Relaxed crystal structures

ScTiO (P-3m1), relaxed in r2SCAN:
{"group": "P-3m1", "cell": {"a": 3.065, "c": 10.058}, "sites": [["Ti", "2d", "1/3", "2/3", 0.1113], ["O", "2c", 0, 0, 0.2352], ["Sc", "2d", "1/3", "2/3", 0.6328]]}
